Relaxed surfaces of SiGeNi6 (P4/mmm)

Miller indices refer to the conventional cell with roughly a = 3.5 Å, c = 7.0 Å. A slab's termination, or an adsorbate's site, needn't be the most stable one. Unless it was free, the lattice is the bulk crystal's, which may come from another functional.

A (001) slab (2 Ge, 12 Ni and 2 Si atoms), relaxed in RPBE with the first 8 atoms held:
16
Lattice="3.5716 0 0 0 3.5716 0 0 0 26.4279" pbc="T T F"
Ni 1.786 0 10.457
Ni 0 1.786 10.457
Ge 0 0 12.295
Ni 1.786 1.786 12.295
Ni 1.786 0 14.133
Ni 0 1.786 14.133
Si 0 0 15.866
Ni 1.786 1.786 15.866
Ni 1.786 0 7.084
Ni 0 1.786 7.084
Si 0 0 8.694
Ni 1.786 1.786 8.744
Ni 1.786 0 17.612
Ni 0 1.786 17.612
Ge 0 0 19.415
Ni 1.786 1.786 19.423

A (001) slab with O added as an adsorbate (4 Ge, 24 Ni, 1 O and 4 Si atoms), relaxed in RPBE with the first 24 atoms held:
33
Lattice="3.5716 3.5716 0 -3.5716 3.5716 0 0 0 26.4279" pbc="T T F"
Ge 0 0 5.763
Ni -1.786 1.786 5.755
Ni 1.786 1.786 5.755
Ge 0 3.572 5.763
Ni 0 1.786 7.565
Ni -1.786 3.572 7.565
Ni 1.786 3.572 7.565
Ni 0 5.357 7.565
Si 0 0 9.311
Ni -1.786 1.786 9.311
Ni 1.786 1.786 9.311
Si 0 3.572 9.311
Ni 0 1.786 11.045
Ni -1.786 3.572 11.045
Ni 1.786 3.572 11.045
Ni 0 5.357 11.045
Ge 0 0 12.883
Ni -1.786 1.786 12.883
Ni 1.786 1.786 12.883
Ge 0 3.572 12.883
Ni 0 1.786 14.721
Ni -1.786 3.572 14.721
Ni 1.786 3.572 14.721
Ni 0 5.357 14.721
Ni 1.786 1.786 16.365
Si 0 0 16.499
Ni -1.786 1.786 16.493
Si 0 3.571 16.499
Ni 0.023 1.785 18.15
Ni 1.785 3.548 18.15
Ni -1.786 3.594 18.15
Ni -0.024 5.357 18.15
O 1.785 1.785 19.03

A (001) slab with CO added as an adsorbate (1 C, 4 Ge, 24 Ni, 1 O and 4 Si atoms), relaxed in RPBE with the first 24 atoms held:
34
Lattice="3.5716 3.5716 0 -3.5716 3.5716 0 0 0 26.4279" pbc="T T F"
Ge 0 0 5.763
Ni -1.786 1.786 5.755
Ni 1.786 1.786 5.755
Ge 0 3.572 5.763
Ni 0 1.786 7.565
Ni -1.786 3.572 7.565
Ni 1.786 3.572 7.565
Ni 0 5.357 7.565
Si 0 0 9.311
Ni -1.786 1.786 9.311
Ni 1.786 1.786 9.311
Si 0 3.572 9.311
Ni 0 1.786 11.045
Ni -1.786 3.572 11.045
Ni 1.786 3.572 11.045
Ni 0 5.357 11.045
Ge 0 0 12.883
Ni -1.786 1.786 12.883
Ni 1.786 1.786 12.883
Ge 0 3.572 12.883
Ni 0 1.786 14.721
Ni -1.786 3.572 14.721
Ni 1.786 3.572 14.721
Ni 0 5.357 14.721
Ni -1.786 1.786 16.4
Si -0.001 0.001 16.475
Ni 1.785 1.786 16.454
Si -0.001 3.571 16.475
Ni -0.016 1.784 18.132
Ni -1.785 3.557 18.129
Ni 1.783 3.587 18.13
Ni 0.014 5.359 18.128
C 1.783 5.358 19.126
O 1.78 5.359 20.343

A (001) slab with CO added as an adsorbate (1 C, 4 Ge, 24 Ni, 1 O and 4 Si atoms), relaxed in RPBE with the first 24 atoms held:
34
Lattice="3.5716 3.5716 0 -3.5716 3.5716 0 0 0 26.4279" pbc="T T F"
Ge 0 0 5.763
Ni -1.786 1.786 5.755
Ni 1.786 1.786 5.755
Ge 0 3.572 5.763
Ni 0 1.786 7.565
Ni -1.786 3.572 7.565
Ni 1.786 3.572 7.565
Ni 0 5.357 7.565
Si 0 0 9.311
Ni -1.786 1.786 9.311
Ni 1.786 1.786 9.311
Si 0 3.572 9.311
Ni 0 1.786 11.045
Ni -1.786 3.572 11.045
Ni 1.786 3.572 11.045
Ni 0 5.357 11.045
Ge 0 0 12.883
Ni -1.786 1.786 12.883
Ni 1.786 1.786 12.883
Ge 0 3.572 12.883
Ni 0 1.786 14.721
Ni -1.786 3.572 14.721
Ni 1.786 3.572 14.721
Ni 0 5.357 14.721
Si 0 0.024 16.346
Si 0 3.595 16.343
Ni -1.794 5.326 16.53
Ni 1.794 5.326 16.53
Ni 0 5.886 18.171
Ni 0 1.324 18.315
Ni -1.279 3.549 18.27
Ni 1.279 3.549 18.27
C 0 2.896 19.591
O 0 2.914 20.781

A (001) slab with CO added as an adsorbate (1 C, 4 Ge, 24 Ni, 1 O and 4 Si atoms), relaxed in RPBE with the first 24 atoms held:
34
Lattice="3.5716 3.5716 0 -3.5716 3.5716 0 0 0 26.4279" pbc="T T F"
Ge 0 0 5.763
Ni -1.786 1.786 5.755
Ni 1.786 1.786 5.755
Ge 0 3.572 5.763
Ni 0 1.786 7.565
Ni -1.786 3.572 7.565
Ni 1.786 3.572 7.565
Ni 0 5.357 7.565
Si 0 0 9.311
Ni -1.786 1.786 9.311
Ni 1.786 1.786 9.311
Si 0 3.572 9.311
Ni 0 1.786 11.045
Ni -1.786 3.572 11.045
Ni 1.786 3.572 11.045
Ni 0 5.357 11.045
Ge 0 0 12.883
Ni -1.786 1.786 12.883
Ni 1.786 1.786 12.883
Ge 0 3.572 12.883
Ni 0 1.786 14.721
Ni -1.786 3.572 14.721
Ni 1.786 3.572 14.721
Ni 0 5.357 14.721
Ni -1.714 1.786 16.444
Ni 1.714 1.786 16.444
Si 0 3.572 16.484
Si 0 7.142 16.484
Ni 0 5.357 18.035
Ni -1.786 3.572 18.102
Ni 1.786 3.572 18.102
Ni 0 1.786 18.301
C 0 1.786 20.058
O 0 1.786 21.217
